Relaxed point defects in YSiTe3 (P-31m)

Each is one defect in a periodic cell, named by the atoms that it adds and removes. Nearby atoms may have rearranged, and its site needn't be the most stable one. Unless it was free, the lattice is the bulk crystal's, which may come from another functional.

Si in place of one Te atom (Si11Te29Y10, charge -2), relaxed in r2SCAN+rVV10:
50
Lattice="7.2537 0 -7.2891 0 12.5637 0 10.8805 6.2819 7.2891" pbc="T T T"
Y 7.266 4.15 -7.248
Y 7.263 8.401 -7.247
Si 7.594 12.552 -6.042
Si 9.756 12.54 -5.469
Te 6.074 2.037 -5.398
Te 6.072 10.512 -5.398
Te 9.685 4.169 -5.31
Te 6.012 6.269 -5.343
Te 9.688 8.375 -5.318
Te 12.106 12.561 -1.965
Te 8.462 14.627 -1.959
Te 4.774 4.172 -1.896
Te 12.09 4.197 -1.929
Te 8.484 6.284 -1.925
Te 4.788 8.371 -1.895
Te 12.096 8.35 -1.938
Te 8.448 10.483 -1.949
Te 4.864 12.563 -1.939
Si 10.885 6.277 -1.163
Si 7.242 12.558 -1.168
Si 3.625 6.273 -1.12
Si 14.496 12.562 -1.148
Y 7.212 4.161 -0.033
Y 14.56 8.349 0.02
Y 7.211 8.38 -0.012
Y 10.88 10.454 -0.031
Y 10.884 14.653 -0.018
Y 14.559 16.767 0.014
Y 3.545 1.96 0.114
Y 3.547 10.583 0.094
Si 10.889 6.278 1.141
Si 7.267 12.557 1.141
Si 3.591 6.271 1.187
Si 14.502 12.559 1.158
Te 9.669 4.202 1.9
Te 6.016 6.262 1.919
Te 13.273 6.273 1.941
Te 9.677 8.352 1.907
Te 6.101 10.472 1.936
Te 13.286 10.48 1.916
Te 9.672 12.55 1.911
Te 6.107 14.643 1.939
Te 13.295 14.635 1.929
Te 12.073 16.735 5.344
Te 8.501 6.279 5.4
Te 12.077 8.374 5.358
Te 8.458 10.49 5.374
Te 12.101 12.559 5.398
Te 8.461 14.633 5.37
Si 10.944 6.271 6.244

Si in place of one Te atom (Si11Te29Y10, charge -1, atomic moments summing to 0.4 μB), relaxed in r2SCAN+rVV10:
50
Lattice="7.2537 0 -7.2891 0 12.5637 0 10.8805 6.2819 7.2891" pbc="T T T"
Y 7.273 4.145 -7.236
Y 7.267 8.391 -7.237
Si 7.4 12.55 -5.996
Si 9.654 12.566 -5.645
Te 6.025 2.05 -5.343
Te 9.702 4.173 -5.318
Te 6.017 6.265 -5.335
Te 9.701 8.378 -5.324
Te 6.029 10.491 -5.343
Te 8.464 10.489 -1.966
Te 12.123 12.559 -1.953
Te 8.472 14.624 -1.964
Te 4.802 4.196 -1.91
Te 12.094 4.197 -1.931
Te 8.493 6.284 -1.939
Te 4.813 8.354 -1.912
Te 12.1 8.35 -1.941
Te 4.868 12.562 -1.937
Si 10.889 6.276 -1.161
Si 7.257 12.557 -1.167
Si 3.626 6.277 -1.117
Si 14.515 12.558 -1.143
Y 7.245 4.175 -0.028
Y 7.244 8.377 -0.012
Y 14.531 8.358 0.016
Y 3.599 10.512 0.037
Y 10.886 10.459 -0.024
Y 10.889 14.648 -0.009
Y 14.529 16.757 0.012
Y 3.611 2.037 0.056
Si 10.887 6.276 1.143
Si 7.273 12.556 1.141
Si 3.619 6.276 1.191
Si 14.507 12.556 1.161
Te 9.677 4.197 1.913
Te 6.044 6.27 1.925
Te 13.271 6.272 1.944
Te 9.686 8.355 1.918
Te 6.086 10.479 1.932
Te 13.292 10.48 1.929
Te 9.673 12.548 1.919
Te 6.104 14.638 1.938
Te 13.302 14.633 1.938
Te 8.515 6.278 5.391
Te 12.068 8.346 5.38
Te 8.47 10.482 5.379
Te 12.101 12.556 5.409
Te 8.47 14.636 5.378
Te 12.054 16.753 5.366
Si 10.912 6.267 6.266

Te in place of one Si atom (Si9Te31Y10, charge +2), relaxed in r2SCAN+rVV10:
50
Lattice="7.2537 0 -7.2891 0 12.5637 0 10.8805 6.2819 7.2891" pbc="T T T"
Te 7.268 12.553 -5.994
Te 9.676 4.2 -5.397
Te 9.682 8.363 -5.386
Te 6.037 6.273 -5.328
Te 5.907 2.32 -5.236
Te 5.877 10.236 -5.245
Te 9.947 12.568 -5.215
Te 4.84 4.209 -1.957
Te 12.037 4.201 -1.966
Te 8.46 6.281 -1.957
Te 4.85 8.361 -1.951
Te 12.047 8.37 -1.96
Te 4.874 12.561 -1.956
Te 8.45 10.48 -1.94
Te 12.118 12.567 -1.909
Te 8.451 14.639 -1.931
Si 3.638 6.286 -1.178
Si 10.853 6.285 -1.169
Si 14.519 12.56 -1.159
Si 7.263 12.556 -1.138
Y 14.428 16.722 -0.062
Y 3.703 2.125 -0.025
Y 7.271 4.202 0.005
Y 7.276 8.356 0.013
Y 14.432 8.409 -0.035
Y 3.705 10.441 -0.022
Y 10.863 10.476 0.006
Y 10.863 14.653 0.008
Si 3.636 6.283 1.13
Si 10.867 6.282 1.136
Si 7.269 12.56 1.169
Si 14.52 12.565 1.151
Te 9.687 4.199 1.946
Te 6.019 6.276 1.944
Te 13.276 6.274 1.904
Te 13.34 14.649 1.948
Te 9.693 8.36 1.958
Te 6.056 10.486 1.963
Te 13.328 10.487 1.962
Te 9.661 12.567 1.963
Te 6.055 14.633 1.963
Te 8.45 10.482 5.332
Te 12.122 12.578 5.301
Te 8.46 14.637 5.335
Te 8.47 6.289 5.355
Te 12.102 8.363 5.362
Te 12.092 16.764 5.364
Si 10.879 6.281 5.955
Y 10.887 10.519 7.241
Y 10.886 14.601 7.259

Te in place of one Si atom (Si9Te31Y10, charge +1, atomic moments summing to 0.6 μB), relaxed in r2SCAN+rVV10:
50
Lattice="7.2537 0 -7.2891 0 12.5637 0 10.8805 6.2819 7.2891" pbc="T T T"
Te 7.261 12.555 -5.671
Te 9.674 4.202 -5.399
Te 6.011 6.269 -5.352
Te 9.681 8.363 -5.388
Te 5.861 2.47 -5.287
Te 5.843 10.092 -5.278
Te 10.072 12.559 -5.263
Te 4.832 4.214 -1.957
Te 12.056 4.2 -1.983
Te 8.478 6.285 -1.968
Te 4.845 8.351 -1.953
Te 12.061 8.363 -1.977
Te 8.439 10.486 -1.97
Te 4.872 12.564 -1.989
Te 8.439 14.645 -1.976
Te 12.12 12.566 -1.936
Si 3.628 6.285 -1.172
Si 10.872 6.28 -1.178
Si 7.254 12.565 -1.171
Si 14.519 12.563 -1.179
Y 3.699 2.119 -0.024
Y 7.272 4.205 -0.024
Y 7.279 8.358 -0.013
Y 14.449 8.416 -0.029
Y 3.698 10.443 -0.031
Y 10.858 10.469 -0.035
Y 10.854 14.655 -0.033
Y 14.444 16.715 -0.04
Si 3.629 6.284 1.132
Si 10.885 6.281 1.128
Si 7.271 12.564 1.137
Si 14.494 12.562 1.13
Te 9.688 4.203 1.921
Te 6.025 6.279 1.92
Te 13.283 6.279 1.914
Te 9.697 8.356 1.931
Te 6.091 10.475 1.933
Te 13.27 10.501 1.927
Te 9.664 12.559 1.913
Te 13.274 14.624 1.921
Te 6.093 14.651 1.936
Te 8.447 10.488 5.307
Te 12.124 12.576 5.282
Te 8.453 14.639 5.312
Te 12.078 8.315 5.447
Te 12.067 16.807 5.442
Te 8.529 6.285 5.454
Si 10.886 6.278 6.277
Y 10.887 10.525 7.222
Y 10.883 14.601 7.244

Te in place of one Y atom (Si20Te61Y19, charge +1), relaxed in r2SCAN+rVV10:
100
Lattice="0 -12.5637 7.2891 -14.5073 0 -7.2891 7.2537 -12.5637 -7.2891" pbc="T T T"
Si -7.23 -12.545 -13.437
Te -8.453 -10.456 -12.654
Te -4.842 -12.548 -12.643
Te -6.047 -18.85 -9.231
Te -2.453 -16.773 -9.228
Te -6.045 -14.626 -9.229
Te -9.65 -12.552 -9.239
Te -2.404 -12.563 -9.228
Te -6.052 -10.477 -9.217
Te -9.683 -8.358 -9.221
Si -3.629 -18.859 -8.445
Si -7.254 -12.553 -8.44
Si -0.004 -12.568 -8.446
Si -10.885 -6.28 -8.445
Te -7.254 -20.934 -7.301
Y -7.255 -16.704 -7.292
Y -0.007 -16.749 -7.292
Y 3.619 -14.659 -7.298
Y -3.621 -14.64 -7.285
Y -10.88 -10.46 -7.288
Y -3.628 -10.464 -7.287
Y 3.594 -10.487 -7.299
Y -7.254 -8.368 -7.284
Y -10.874 -2.1 -7.288
Si -3.649 -18.822 -6.141
Si -0.003 -12.559 -6.14
Si -7.252 -12.549 -6.134
Si -10.876 -6.277 -6.139
Si -3.624 -6.279 -6.138
Te -1.191 -23.042 -5.353
Te -4.854 -20.921 -5.362
Te -8.461 -18.854 -5.364
Te -1.257 -18.85 -5.351
Te -4.844 -16.752 -5.351
Te 2.417 -16.76 -5.355
Te -8.467 -14.626 -5.357
Te -1.199 -14.641 -5.355
Te 6.061 -14.605 -5.362
Te 2.399 -12.568 -5.352
Te -1.196 -10.481 -5.354
Te -12.083 -8.354 -5.367
Te -4.824 -8.357 -5.356
Te 2.428 -8.368 -5.364
Te -1.221 -6.28 -5.356
Te -4.823 -4.202 -5.353
Te -8.457 -2.075 -5.356
Te -4.855 -12.555 -5.349
Te -8.457 -10.478 -5.347
Te -8.481 -6.274 -5.349
Te -12.087 -4.205 -5.345
Te -2.437 -20.922 -1.954
Te 1.188 -23.047 -1.945
Te 4.842 -20.928 -1.947
Te 1.25 -18.858 -1.945
Te -6.026 -18.84 -1.932
Te -9.676 -16.772 -1.949
Te -2.415 -16.766 -1.934
Te 4.836 -16.753 -1.938
Te -6.055 -14.64 -1.939
Te 1.201 -14.642 -1.944
Te -9.653 -12.57 -1.937
Te -2.398 -12.564 -1.942
Te -13.307 -10.454 -1.943
Te -6.058 -10.479 -1.937
Te 1.203 -10.482 -1.933
Te -9.685 -8.366 -1.939
Te -2.434 -8.355 -1.941
Te -6.033 -6.277 -1.939
Te 1.225 -6.271 -1.943
Te -2.428 -4.199 -1.937
Te -6.059 -2.082 -1.941
Si -3.625 -18.84 -1.155
Si 3.643 -18.83 -1.159
Si -7.249 -12.561 -1.155
Si 0.001 -12.562 -1.158
Si -3.632 -6.279 -1.157
Y -0.015 -20.937 -0.007
Y -7.246 -16.75 0.002
Y 0.004 -16.749 -0.002
Y -3.625 -14.656 -0.004
Y 3.618 -14.637 -0.009
Y -10.848 -10.481 -0.001
Y -3.626 -10.472 -0.01
Y -7.243 -8.369 -0.001
Y -0.006 -8.367 -0.01
Y 0.002 -4.179 -0.011
Si 3.627 -18.861 1.145
Si -0.003 -12.562 1.148
Si -3.628 -6.268 1.149
Si -7.251 -12.564 1.151
Te 2.456 -16.771 1.934
Te -1.195 -14.645 1.929
Te -4.852 -12.559 1.933
Te 2.394 -12.553 1.95
Te -1.203 -10.481 1.92
Te -4.814 -8.354 1.937
Te -1.225 -6.255 1.924
Te 1.209 -14.61 5.342
Te -2.406 -12.551 5.339
Si -0.014 -12.548 6.126
